Relaxed structures: Pnma Co2Si(100) on R3m InSe(0001)

4 cells of Co2Si(100) on 7 of InSe(0001), with [010] along [10-10]; the film is strained by +0.8% and −4.8% in the plane and +2.1% along its normal. The learned potential PET-MAD placed the film on the substrate, for up to three pairs of terminations. DFT then relaxed up to 6 Å on each side of the interface, with the rest of the substrate held and the rest of the film rigid, and the same atoms of each slab alone.

The interface (80 Co, 42 In, 42 Se and 40 Si atoms), relaxed in r2SCAN+rVV10:
204
Lattice="0 6.9663 0 -14.077 -3.4832 0 0 0 50.4" pbc="T T F"
Se -14.072 -3.477 7.606
Se -12.061 0.006 7.606
Se -8.039 0.006 7.606
Se -4.017 0.006 7.606
Se -10.05 3.489 7.606
Se -6.028 3.489 7.606
Se -2.006 3.489 7.606
In -14.072 -1.155 8.88
In -10.05 -1.155 8.88
In -6.028 -1.155 8.88
In -12.061 2.328 8.88
In -8.039 2.328 8.88
In -4.017 2.328 8.88
In -2.006 5.812 8.88
In -10.055 -1.161 11.675
In -6.033 -1.161 11.675
In -12.066 2.322 11.675
In -8.044 2.322 11.675
In -4.022 2.322 11.675
In 0 2.322 11.675
In -2.011 5.805 11.675
Se -12.066 0 12.945
Se -8.044 0 12.945
Se -4.022 0 12.945
Se 0 0 12.945
Se -10.055 3.483 12.945
Se -6.033 3.483 12.945
Se -2.011 3.483 12.945
Se -10.055 -1.161 16.05
Se -6.033 -1.161 16.05
Se -12.066 2.322 16.05
Se -8.044 2.322 16.05
Se -4.022 2.322 16.05
Se 0 2.322 16.05
Se -2.011 5.805 16.05
In -12.066 -2.322 17.319
In -10.055 1.161 17.319
In -6.033 1.161 17.319
In -2.011 1.161 17.319
In -8.044 4.644 17.319
In -4.022 4.644 17.319
In 0 4.644 17.319
In -12.066 -2.322 20.107
In -10.055 1.161 20.107
In -6.033 1.161 20.107
In -2.011 1.161 20.107
In -8.044 4.644 20.107
In -4.022 4.644 20.107
In 0 4.644 20.107
Se -10.055 -1.161 21.378
Se -6.033 -1.161 21.378
Se -12.066 2.322 21.378
Se -8.044 2.322 21.378
Se -4.022 2.322 21.378
Se 0 2.322 21.378
Se -2.011 5.805 21.378
Se -12.066 -2.322 24.482
Se -10.055 1.161 24.482
Se -6.033 1.161 24.482
Se -2.011 1.161 24.482
Se -8.044 4.644 24.482
Se -4.022 4.644 24.482
Se 0 4.644 24.482
In -12.079 0.006 25.637
In -4.012 -0.003 25.67
In -10.036 3.48 25.663
In -0.018 6.953 25.72
In -8.028 -0.017 25.762
In -6.027 3.486 25.85
In -2.017 3.481 25.955
In -11.794 0.358 28.33
In -4.019 -0.463 28.377
In -10.195 3.668 28.388
In -0.069 0.157 28.525
In -8.153 0.315 28.596
In -6.626 3.206 28.656
In -1.844 3.435 28.993
Se -12.14 -1.941 29.574
Se -4.344 4.27 29.658
Se -5.764 0.82 29.875
Se -2.256 0.836 29.952
Se -10.087 1.597 30.048
Se -8.625 -2.019 30.161
Se -13.427 1.507 30.166
Co -7.448 -0.199 31.251
Co -7.244 3.526 31.305
Co -0.702 3.538 31.341
Co -0.583 6.75 31.294
Co -11.813 -1.891 31.84
Co -11.767 1.696 31.768
Co -4.876 1.75 31.813
Co -4.782 4.962 31.805
Co -9.282 1.641 32.225
Co -2.265 1.634 32.158
Co -9.284 -1.825 32.322
Si -14.068 -1.833 32.49
Co -2.294 5.137 32.471
Si -7.074 1.65 32.578
Si -3.606 -0.093 32.697
Si -6.949 5.147 32.716
Si -0.023 5.135 32.743
Si -10.579 -0.097 32.797
Si -3.495 3.347 32.86
Si -10.535 3.383 32.874
Co -12.81 -0.094 33.215
Co -5.762 -0.059 33.239
Co -12.817 3.385 33.238
Co -5.752 3.354 33.341
Co -8.237 -0.094 33.745
Co -1.208 -0.036 33.749
Co -8.21 3.385 33.75
Co -1.198 3.319 33.756
Co -11.242 -1.835 34.192
Co -11.245 1.633 34.196
Co -4.176 1.611 34.191
Co -4.23 5.143 34.204
Co -13.719 -1.844 34.819
Co -13.71 1.638 34.915
Co -6.687 1.64 34.86
Co -6.666 5.129 34.921
Si -1.948 5.128 34.923
Si -8.978 -1.84 34.98
Si -8.987 1.643 34.975
Si -1.951 1.637 35.025
Si -12.48 -0.109 35.458
Si -5.436 -0.091 35.473
Si -12.486 3.39 35.477
Si -5.457 3.373 35.545
Co -10.191 -0.101 35.638
Co -10.195 3.384 35.625
Co -3.157 3.396 35.618
Co -3.149 -0.115 35.651
Co -7.779 -0.094 36.225
Co -0.738 -0.098 36.22
Co -7.785 3.378 36.227
Co -0.737 3.377 36.221
Co -11.716 -1.84 36.663
Co -11.709 1.639 36.659
Co -4.66 1.632 36.664
Co -4.666 5.131 36.672
Co -9.277 -1.838 37.28
Co -9.277 1.645 37.28
Co -2.238 1.645 37.28
Co -2.238 5.128 37.28
Si -14.005 -1.845 37.431
Si -14.005 1.639 37.431
Si -6.967 1.639 37.431
Si -6.967 5.122 37.431
Si -10.488 -0.099 37.912
Si -3.449 -0.099 37.912
Si -10.488 3.384 37.912
Si -3.449 3.384 37.912
Co -12.799 -0.102 38.075
Co -5.76 -0.102 38.075
Co -12.799 3.381 38.075
Co -5.76 3.381 38.075
Co -8.166 -0.102 38.665
Co -1.127 -0.102 38.665
Co -8.166 3.381 38.665
Co -1.127 3.381 38.665
Co -11.292 -1.842 39.091
Co -11.292 1.641 39.091
Co -4.253 1.641 39.091
Co -4.253 5.125 39.091
Co -13.693 -1.843 39.725
Co -13.693 1.64 39.725
Co -6.655 1.64 39.725
Co -6.655 5.123 39.725
Si -8.972 -1.843 39.808
Si -8.972 1.64 39.808
Si -1.934 1.64 39.808
Si -1.934 5.123 39.808
Si -12.517 -0.101 40.391
Si -5.479 -0.101 40.391
Si -12.517 3.382 40.391
Si -5.479 3.382 40.391
Co -10.181 -0.101 40.456
Co -3.143 -0.101 40.456
Co -10.181 3.382 40.456
Co -3.143 3.382 40.456
Co -7.8 -0.102 41.115
Co -0.762 -0.102 41.115
Co -7.8 3.381 41.115
Co -0.762 3.381 41.115
Co -11.63 -1.843 41.532
Co -11.63 1.64 41.532
Co -4.592 1.64 41.532
Co -4.592 5.123 41.532
Co -9.279 -1.842 42.067
Co -9.279 1.641 42.067
Co -2.24 1.641 42.067
Co -2.24 5.125 42.067
Si -13.964 -1.843 42.169
Si -13.964 1.64 42.169
Si -6.926 1.64 42.169
Si -6.926 5.123 42.169
Si -10.561 -0.1 42.707
Si -3.523 -0.099 42.707
Si -10.561 3.384 42.707
Si -3.523 3.384 42.707
Co -12.789 -0.101 42.836
Co -5.75 -0.101 42.836
Co -12.789 3.382 42.836
Co -5.75 3.382 42.836

The strained slab of Pnma Co2Si(100) alone (80 Co and 40 Si atoms), relaxed in r2SCAN+rVV10:
120
Lattice="0 6.9663 0 -14.077 -3.4832 0 0 0 25.6" pbc="T T F"
Co -8.128 -0.114 7.156
Co -1.086 -0.114 7.162
Co -8.088 3.369 7.155
Co -1.079 3.369 7.153
Co -11.784 -1.843 7.429
Co -11.784 1.615 7.429
Co -4.747 1.602 7.428
Co -4.747 5.135 7.428
Si -14.015 -1.854 8.029
Si -14.016 1.625 8.03
Si -6.976 1.621 8.036
Si -6.976 5.116 8.036
Si -10.597 -0.114 8.211
Si -3.559 -0.114 8.232
Si -10.625 3.369 8.203
Si -3.583 3.369 8.156
Co -9.29 -1.866 8.292
Co -9.29 1.638 8.292
Co -2.253 1.637 8.296
Co -2.253 5.101 8.296
Co -12.843 -0.115 8.813
Co -5.808 -0.115 8.821
Co -12.852 3.369 8.803
Co -5.802 3.369 8.799
Co -8.169 -0.115 9.46
Co -1.134 -0.115 9.463
Co -8.158 3.368 9.46
Co -1.119 3.368 9.46
Co -11.278 -1.857 9.798
Co -11.278 1.629 9.798
Co -4.239 1.635 9.798
Co -4.239 5.103 9.798
Co -13.712 -1.858 10.431
Co -13.712 1.629 10.431
Co -6.673 1.626 10.433
Co -6.673 5.111 10.433
Si -8.997 -1.858 10.63
Si -8.997 1.628 10.63
Si -1.958 1.63 10.632
Si -1.959 5.107 10.632
Si -12.476 3.368 11.048
Si -5.44 3.368 11.048
Si -12.48 -0.115 11.055
Si -5.438 -0.115 11.056
Co -10.206 -0.114 11.269
Co -3.167 -0.114 11.266
Co -10.205 3.369 11.272
Co -3.167 3.369 11.276
Co -7.758 -0.116 11.848
Co -0.718 -0.116 11.849
Co -7.757 3.367 11.848
Co -0.718 3.367 11.848
Co -11.73 -1.857 12.279
Co -11.73 1.627 12.279
Co -4.691 1.627 12.279
Co -4.691 5.109 12.279
Co -9.285 -1.853 12.904
Co -9.285 1.63 12.904
Co -2.247 1.63 12.904
Co -2.247 5.113 12.904
Si -14.014 -1.859 13.055
Si -14.014 1.624 13.055
Si -6.975 1.624 13.055
Si -6.975 5.107 13.055
Si -10.496 -0.114 13.536
Si -3.458 -0.114 13.536
Si -10.496 3.37 13.536
Si -3.458 3.37 13.536
Co -12.807 -0.116 13.698
Co -5.769 -0.116 13.698
Co -12.807 3.367 13.698
Co -5.769 3.367 13.698
Co -8.174 -0.116 14.289
Co -1.136 -0.116 14.289
Co -8.174 3.367 14.289
Co -1.136 3.367 14.289
Co -11.3 -1.856 14.715
Co -11.3 1.627 14.715
Co -4.262 1.627 14.715
Co -4.262 5.11 14.715
Co -13.702 -1.858 15.349
Co -13.702 1.625 15.349
Co -6.663 1.625 15.349
Co -6.663 5.108 15.349
Si -8.981 -1.858 15.432
Si -8.981 1.626 15.432
Si -1.942 1.626 15.432
Si -1.942 5.109 15.432
Si -12.526 -0.116 16.015
Si -5.487 -0.116 16.015
Si -12.526 3.367 16.015
Si -5.487 3.367 16.015
Co -10.19 -0.115 16.08
Co -3.151 -0.115 16.08
Co -10.19 3.368 16.08
Co -3.151 3.368 16.08
Co -7.809 -0.116 16.739
Co -0.77 -0.116 16.739
Co -7.809 3.367 16.739
Co -0.77 3.367 16.739
Co -11.639 -1.858 17.156
Co -11.639 1.626 17.156
Co -4.6 1.626 17.156
Co -4.6 5.109 17.156
Co -9.287 -1.856 17.691
Co -9.287 1.627 17.691
Co -2.249 1.627 17.691
Co -2.249 5.11 17.691
Si -13.973 -1.858 17.793
Si -13.973 1.625 17.793
Si -6.934 1.625 17.793
Si -6.934 5.108 17.793
Si -10.57 -0.114 18.331
Si -3.531 -0.114 18.331
Si -10.57 3.369 18.331
Si -3.531 3.369 18.331
Co -12.797 -0.115 18.46
Co -5.759 -0.115 18.46
Co -12.797 3.368 18.46
Co -5.759 3.368 18.46

The interface (80 Co, 42 In, 42 Se and 40 Si atoms), relaxed in r2SCAN+rVV10:
204
Lattice="0 6.9663 0 -14.077 -3.4832 0 0 0 50.4" pbc="T T F"
Se -14.072 -3.477 7.408
Se -12.061 0.006 7.408
Se -8.039 0.006 7.408
Se -4.017 0.006 7.408
Se -10.05 3.489 7.408
Se -6.028 3.489 7.408
Se -2.006 3.489 7.408
In -14.072 -1.155 8.681
In -10.05 -1.155 8.681
In -6.028 -1.155 8.681
In -12.061 2.328 8.681
In -8.039 2.328 8.681
In -4.017 2.328 8.681
In -2.006 5.812 8.681
In -10.055 -1.161 11.476
In -6.033 -1.161 11.476
In -12.066 2.322 11.476
In -8.044 2.322 11.476
In -4.022 2.322 11.476
In 0 2.322 11.476
In -2.011 5.805 11.476
Se -12.066 0 12.747
Se -8.044 0 12.747
Se -4.022 0 12.747
Se 0 0 12.747
Se -10.055 3.483 12.747
Se -6.033 3.483 12.747
Se -2.011 3.483 12.747
Se -10.055 -1.161 15.851
Se -6.033 -1.161 15.851
Se -12.066 2.322 15.851
Se -8.044 2.322 15.851
Se -4.022 2.322 15.851
Se 0 2.322 15.851
Se -2.011 5.805 15.851
In -12.066 -2.322 17.121
In -10.055 1.161 17.121
In -6.033 1.161 17.121
In -2.011 1.161 17.121
In -8.044 4.644 17.121
In -4.022 4.644 17.121
In 0 4.644 17.121
In -12.066 -2.322 19.909
In -10.055 1.161 19.909
In -6.033 1.161 19.909
In -2.011 1.161 19.909
In -8.044 4.644 19.909
In -4.022 4.644 19.909
In 0 4.644 19.909
Se -10.055 -1.161 21.179
Se -6.033 -1.161 21.179
Se -12.066 2.322 21.179
Se -8.044 2.322 21.179
Se -4.022 2.322 21.179
Se 0 2.322 21.179
Se -2.011 5.805 21.179
Se -12.066 -2.322 24.284
Se -10.055 1.161 24.284
Se -6.033 1.161 24.284
Se -2.011 1.161 24.284
Se -8.044 4.644 24.284
Se -4.022 4.644 24.284
Se 0 4.644 24.284
In -12.072 -0.017 25.462
In -8.061 0.002 25.525
In -3.999 0 25.467
In -10.069 3.491 25.52
In -6.017 3.489 25.466
In -1.998 3.468 25.527
In 0 0.04 25.893
In -11.979 -0.053 28.215
In -4.266 -0.145 28.187
In -5.928 3.442 28.198
In -8.347 -0.101 28.295
In -2.137 3.337 28.337
In -9.926 3.386 28.33
In -0.136 0.256 29.157
Se -14.062 0.99 29.42
Se -6.286 1.101 29.358
Se -7.784 4.617 29.637
Se -4.056 4.638 29.679
Se -10.204 1.192 29.754
Se -2.721 1.175 29.807
Se -11.471 -2.106 29.876
Co -13.167 -2.463 31.433
Co -6.283 4.682 31.521
Co -13.328 1.235 31.588
Co -6.157 1.195 31.61
Co -10.688 1.173 32.026
Co -3.596 1.199 32
Co -3.717 4.678 31.968
Co -10.727 -2.241 32.072
Si -8.404 1.201 32.295
Si -1.298 1.177 32.286
Si -8.486 4.679 32.326
Si -1.476 4.684 32.279
Si -11.995 -0.526 32.564
Si -4.903 -0.53 32.56
Si -11.917 2.917 32.61
Si -4.896 2.923 32.582
Co -0.143 2.949 32.949
Co -7.171 -0.563 32.995
Co -7.165 2.957 32.997
Co -0.144 6.389 33.014
Co -2.544 -0.541 33.446
Co -2.535 2.93 33.443
Co -9.555 -0.534 33.471
Co -9.567 2.934 33.457
Co -12.694 -2.284 33.894
Co -12.658 1.191 33.914
Co -5.612 1.192 33.919
Co -5.626 4.682 33.897
Si -10.396 -2.287 34.634
Co -8.057 1.198 34.573
Co -1.033 1.196 34.559
Co -8.082 4.68 34.59
Si -3.354 4.676 34.628
Co -1.047 4.675 34.559
Si -10.386 1.195 34.652
Si -3.342 1.194 34.661
Si -13.895 -0.546 35.191
Si -6.854 -0.548 35.22
Si -13.905 2.935 35.233
Si -6.854 2.941 35.223
Co -11.596 -0.553 35.319
Co -4.554 -0.55 35.32
Co -11.6 2.938 35.312
Co -4.554 2.937 35.316
Co -9.177 -0.543 35.921
Co -9.18 2.93 35.918
Co -2.134 2.933 35.915
Co -2.137 6.417 35.915
Co -13.107 -2.283 36.374
Co -13.109 1.19 36.37
Co -6.065 1.196 36.378
Co -6.063 4.679 36.373
Co -10.676 -2.292 36.948
Co -10.679 1.193 36.961
Co -3.637 1.192 36.96
Co -3.635 4.676 36.95
Si -8.374 1.192 37.127
Si -1.336 1.192 37.127
Si -8.374 4.675 37.127
Si -1.336 4.675 37.127
Si -11.895 -0.549 37.613
Si -4.856 -0.549 37.613
Si -11.895 2.934 37.613
Si -4.856 2.934 37.613
Co -7.165 -0.544 37.768
Co -7.165 2.94 37.768
Co -0.127 2.94 37.768
Co -0.127 6.423 37.768
Co -9.57 -0.548 38.352
Co -2.532 -0.548 38.352
Co -9.57 2.935 38.352
Co -2.532 2.935 38.352
Co -12.707 -2.289 38.792
Co -12.707 1.194 38.792
Co -5.668 1.194 38.792
Co -5.668 4.677 38.792
Co -8.067 1.193 39.424
Co -1.028 1.193 39.424
Co -8.067 4.676 39.424
Co -1.028 4.676 39.424
Si -10.386 -2.289 39.491
Si -10.386 1.194 39.491
Si -3.348 1.194 39.491
Si -3.348 4.677 39.491
Si -13.897 -0.548 40.075
Si -6.858 -0.548 40.075
Si -13.897 2.935 40.075
Si -6.858 2.935 40.075
Co -11.585 -0.548 40.154
Co -4.547 -0.548 40.154
Co -11.585 2.935 40.154
Co -4.547 2.935 40.154
Co -9.177 -0.548 40.774
Co -9.177 2.936 40.774
Co -2.138 2.936 40.774
Co -2.138 6.419 40.774
Co -13.037 -2.29 41.252
Co -13.037 1.194 41.252
Co -5.998 1.193 41.252
Co -5.998 4.677 41.252
Co -10.687 -2.287 41.752
Co -10.687 1.196 41.752
Co -3.648 1.196 41.752
Co -3.648 4.679 41.752
Si -8.402 1.194 42.067
Si -1.364 1.194 42.067
Si -8.402 4.678 42.067
Si -1.364 4.678 42.067
Si -11.918 -0.545 42.492
Co -7.144 -0.547 42.528
Si -4.879 -0.545 42.492
Si -11.918 2.938 42.492
Co -7.144 2.936 42.528
Si -4.879 2.938 42.492
Co -0.105 2.936 42.528
Co -0.105 6.419 42.528
Co -9.623 -0.546 43.046
Co -2.584 -0.546 43.046
Co -9.623 2.937 43.046
Co -2.584 2.937 43.046

The strained slab of Pnma Co2Si(100) alone (80 Co and 40 Si atoms), relaxed in r2SCAN+rVV10:
120
Lattice="0 6.9663 0 -14.077 -3.4832 0 0 0 25.6" pbc="T T F"
Co -13.16 -2.309 7.087
Co -13.16 1.173 7.087
Co -6.122 1.174 7.087
Co -6.122 4.655 7.087
Co -10.671 -2.31 7.625
Co -10.671 1.173 7.625
Si -8.39 1.173 7.63
Co -3.632 1.173 7.625
Si -1.352 1.173 7.63
Si -8.39 4.656 7.63
Co -3.632 4.656 7.625
Si -1.352 4.656 7.63
Si -11.932 -0.568 8.049
Si -4.894 -0.568 8.047
Si -11.933 2.915 8.047
Si -4.893 2.915 8.05
Co -7.15 -0.568 8.429
Co -7.15 2.915 8.43
Co -0.112 2.915 8.43
Co -0.112 6.398 8.429
Co -9.503 -0.568 8.876
Co -2.465 -0.568 8.876
Co -9.503 2.915 8.876
Co -2.465 2.915 8.876
Co -12.686 -2.31 9.38
Co -12.686 1.173 9.38
Co -5.647 1.173 9.38
Co -5.647 4.657 9.38
Co -8.068 1.173 9.975
Co -1.029 1.173 9.975
Co -8.067 4.656 9.975
Co -1.029 4.656 9.975
Si -10.377 -2.31 10.065
Si -10.377 1.173 10.065
Si -3.339 1.173 10.065
Si -3.339 4.656 10.065
Si -13.903 -0.568 10.675
Co -11.589 -0.569 10.749
Si -6.864 -0.568 10.674
Co -4.551 -0.569 10.749
Si -13.903 2.915 10.674
Co -11.589 2.914 10.749
Si -6.864 2.915 10.675
Co -4.551 2.914 10.749
Co -9.167 -0.569 11.337
Co -9.167 2.914 11.337
Co -2.128 2.914 11.337
Co -2.128 6.397 11.337
Co -13.099 -2.309 11.819
Co -13.099 1.175 11.819
Co -6.06 1.175 11.819
Co -6.06 4.658 11.819
Co -10.669 -2.311 12.38
Co -10.669 1.173 12.38
Co -3.63 1.173 12.38
Co -3.63 4.656 12.38
Si -8.37 1.172 12.562
Si -1.331 1.172 12.562
Si -8.37 4.655 12.562
Si -1.331 4.655 12.562
Si -11.89 -0.57 13.048
Si -4.852 -0.57 13.048
Si -11.89 2.914 13.048
Si -4.852 2.914 13.048
Co -7.161 -0.564 13.203
Co -7.161 2.919 13.203
Co -0.122 2.919 13.203
Co -0.122 6.402 13.203
Co -9.566 -0.568 13.787
Co -2.527 -0.568 13.787
Co -9.566 2.915 13.787
Co -2.527 2.915 13.787
Co -12.703 -2.31 14.226
Co -12.703 1.173 14.226
Co -5.664 1.173 14.226
Co -5.664 4.656 14.226
Si -10.382 -2.31 14.926
Si -10.382 1.173 14.926
Co -8.062 1.173 14.859
Si -3.344 1.173 14.926
Co -1.024 1.173 14.859
Co -8.062 4.656 14.859
Si -3.344 4.656 14.926
Co -1.024 4.656 14.859
Si -13.893 -0.569 15.51
Si -6.854 -0.569 15.51
Si -13.893 2.914 15.51
Si -6.854 2.914 15.51
Co -11.581 -0.568 15.589
Co -4.542 -0.568 15.589
Co -11.581 2.915 15.589
Co -4.542 2.915 15.589
Co -9.172 -0.568 16.209
Co -9.172 2.915 16.209
Co -2.134 2.915 16.209
Co -2.134 6.398 16.209
Co -13.032 -2.31 16.687
Co -13.032 1.173 16.687
Co -5.994 1.173 16.687
Co -5.994 4.656 16.687
Co -10.682 -2.308 17.187
Co -10.682 1.175 17.187
Co -3.644 1.175 17.187
Co -3.644 4.659 17.187
Si -8.398 1.174 17.502
Si -1.359 1.174 17.502
Si -8.398 4.657 17.502
Si -1.359 4.657 17.502
Si -11.913 -0.565 17.927
Si -4.875 -0.565 17.927
Si -11.913 2.918 17.927
Si -4.875 2.918 17.927
Co -7.139 -0.568 17.963
Co -7.139 2.915 17.963
Co -0.101 2.915 17.963
Co -0.101 6.399 17.963
Co -9.618 -0.567 18.481
Co -2.58 -0.567 18.481
Co -9.618 2.916 18.481
Co -2.58 2.916 18.481

The interface (80 Co, 42 In, 42 Se and 40 Si atoms), relaxed in r2SCAN+rVV10:
204
Lattice="0 6.9663 0 -14.077 -3.4832 0 0 0 50.4" pbc="T T F"
Se -14.072 -3.477 7.255
Se -12.061 0.006 7.255
Se -8.039 0.006 7.255
Se -4.017 0.006 7.255
Se -10.05 3.489 7.255
Se -6.028 3.489 7.255
Se -2.006 3.489 7.255
In -14.072 -1.155 8.528
In -10.05 -1.155 8.528
In -6.028 -1.155 8.528
In -12.061 2.328 8.528
In -8.039 2.328 8.528
In -4.017 2.328 8.528
In -2.006 5.812 8.528
In -10.055 -1.161 11.323
In -6.033 -1.161 11.323
In -12.066 2.322 11.323
In -8.044 2.322 11.323
In -4.022 2.322 11.323
In 0 2.322 11.323
In -2.011 5.805 11.323
Se -12.066 0 12.594
Se -8.044 0 12.594
Se -4.022 0 12.594
Se 0 0 12.594
Se -10.055 3.483 12.594
Se -6.033 3.483 12.594
Se -2.011 3.483 12.594
Se -10.055 -1.161 15.698
Se -6.033 -1.161 15.698
Se -12.066 2.322 15.698
Se -8.044 2.322 15.698
Se -4.022 2.322 15.698
Se 0 2.322 15.698
Se -2.011 5.805 15.698
In -12.066 -2.322 16.968
In -10.055 1.161 16.968
In -6.033 1.161 16.968
In -2.011 1.161 16.968
In -8.044 4.644 16.968
In -4.022 4.644 16.968
In 0 4.644 16.968
In -12.066 -2.322 19.756
In -10.055 1.161 19.756
In -6.033 1.161 19.756
In -2.011 1.161 19.756
In -8.044 4.644 19.756
In -4.022 4.644 19.756
In 0 4.644 19.756
Se -10.055 -1.161 21.026
Se -6.033 -1.161 21.026
Se -12.066 2.322 21.026
Se -8.044 2.322 21.026
Se -4.022 2.322 21.026
Se 0 2.322 21.026
Se -2.011 5.805 21.026
Se -12.066 -2.322 24.131
Se -10.055 1.161 24.131
Se -6.033 1.161 24.131
Se -2.011 1.161 24.131
Se -8.044 4.644 24.131
Se -4.022 4.644 24.131
Se 0 4.644 24.131
In -12.069 0.001 25.364
In -8.028 -0.004 25.398
In -4.02 -0.002 25.371
In -10.06 3.488 25.382
In -6.036 3.48 25.357
In -0.003 6.96 25.382
In -2.009 3.491 25.477
In -12.086 -0.026 28.131
In -3.998 -0.024 28.148
In -6.122 3.446 28.115
In -7.915 -0.078 28.191
In -14.05 3.37 28.168
In -10.038 3.522 28.166
In -1.955 3.544 28.399
Se -9.993 1.126 29.334
Se -12.107 -2.332 29.467
Se -1.983 1.08 29.475
Se -5.928 1.173 29.499
Se -8.054 4.6 29.53
Se -4.236 4.652 29.544
Se -13.825 1.179 29.699
Co -12.435 1.233 31.73
Co -5.334 1.235 31.741
Co -12.304 -2.256 31.766
Co -5.188 4.709 31.758
Si -10.171 1.228 32.021
Si -3.138 1.237 32.043
Si -10.095 -2.246 32.101
Si -2.955 4.714 32.143
Si -13.46 -0.52 32.543
Si -6.402 -0.519 32.512
Si -6.406 2.978 32.52
Si -13.453 2.977 32.559
Co -8.779 -0.478 32.68
Co -8.783 2.941 32.666
Co -1.74 2.917 32.709
Co -1.736 6.514 32.695
Co -11.175 -0.485 33.185
Co -4.117 -0.504 33.206
Co -11.169 2.944 33.186
Co -4.119 2.966 33.214
Co -7.275 1.227 33.614
Co -0.214 1.23 33.636
Co -7.252 4.714 33.582
Co -0.272 4.709 33.626
Co -9.68 -2.253 34.3
Co -9.705 1.229 34.287
Co -2.664 1.23 34.309
Co -2.653 4.712 34.348
Si -11.998 -2.254 34.359
Si -12.032 1.229 34.38
Si -4.987 1.229 34.365
Si -4.976 4.714 34.374
Si -8.474 -0.509 34.923
Si -8.471 2.967 34.91
Si -1.435 2.965 34.949
Si -1.432 6.46 34.937
Co -13.203 -0.518 35.041
Co -6.169 -0.515 35.036
Co -13.202 2.974 35.041
Co -6.168 2.973 35.035
Co -10.782 -0.516 35.654
Co -3.752 -0.513 35.665
Co -10.78 2.974 35.654
Co -3.751 2.971 35.667
Co -7.681 1.231 36.083
Co -0.636 1.228 36.094
Co -7.68 4.711 36.077
Co -0.638 4.714 36.093
Co -12.286 -2.256 36.682
Co -12.287 1.227 36.687
Co -5.252 1.227 36.683
Co -5.255 4.71 36.687
Si -9.989 1.23 36.844
Si -9.99 -2.253 36.853
Si -2.953 1.23 36.85
Si -2.958 4.714 36.862
Si -13.508 -0.515 37.335
Si -6.47 -0.515 37.335
Si -13.508 2.968 37.335
Si -6.47 2.968 37.335
Co -8.778 -0.51 37.49
Co -8.778 2.973 37.49
Co -1.74 2.973 37.49
Co -1.74 6.457 37.49
Co -11.199 -0.514 38.107
Co -4.161 -0.514 38.107
Co -11.199 2.969 38.107
Co -4.161 2.969 38.107
Co -7.247 1.228 38.511
Co -0.209 1.228 38.511
Co -7.247 4.711 38.511
Co -0.209 4.711 38.511
Co -9.691 -2.256 39.132
Co -9.691 1.227 39.132
Co -2.652 1.227 39.132
Co -2.652 4.71 39.132
Si -11.976 -2.256 39.313
Si -11.976 1.228 39.313
Si -4.938 1.228 39.313
Si -4.938 4.711 39.313
Si -8.474 -0.515 39.74
Si -8.474 2.969 39.74
Si -1.435 2.969 39.74
Si -1.435 6.452 39.74
Co -13.192 -0.514 39.949
Co -6.154 -0.514 39.949
Co -13.192 2.969 39.949
Co -6.154 2.969 39.949
Co -10.772 -0.514 40.575
Co -3.733 -0.514 40.575
Co -10.772 2.969 40.575
Co -3.733 2.969 40.575
Co -7.651 1.228 40.898
Co -0.613 1.228 40.898
Co -7.651 4.711 40.898
Co -0.613 4.711 40.898
Co -12.341 -2.253 41.575
Co -12.341 1.23 41.575
Co -5.303 1.23 41.575
Co -5.303 4.713 41.575
Si -10.093 -2.252 42.102
Co -8.773 -0.511 42.093
Si -10.093 1.231 42.102
Si -3.055 1.231 42.102
Co -8.773 2.972 42.093
Co -1.734 2.972 42.093
Si -3.055 4.714 42.102
Co -1.734 6.455 42.093
Si -13.49 -0.511 42.344
Si -6.452 -0.511 42.344
Si -13.49 2.972 42.344
Si -6.452 2.972 42.344
Co -11.234 -0.51 42.926
Co -4.196 -0.51 42.926
Co -11.234 2.973 42.926
Co -4.196 2.973 42.926
Co -7.617 1.231 43.197
Co -0.579 1.231 43.197
Co -7.617 4.714 43.197
Co -0.579 4.714 43.197
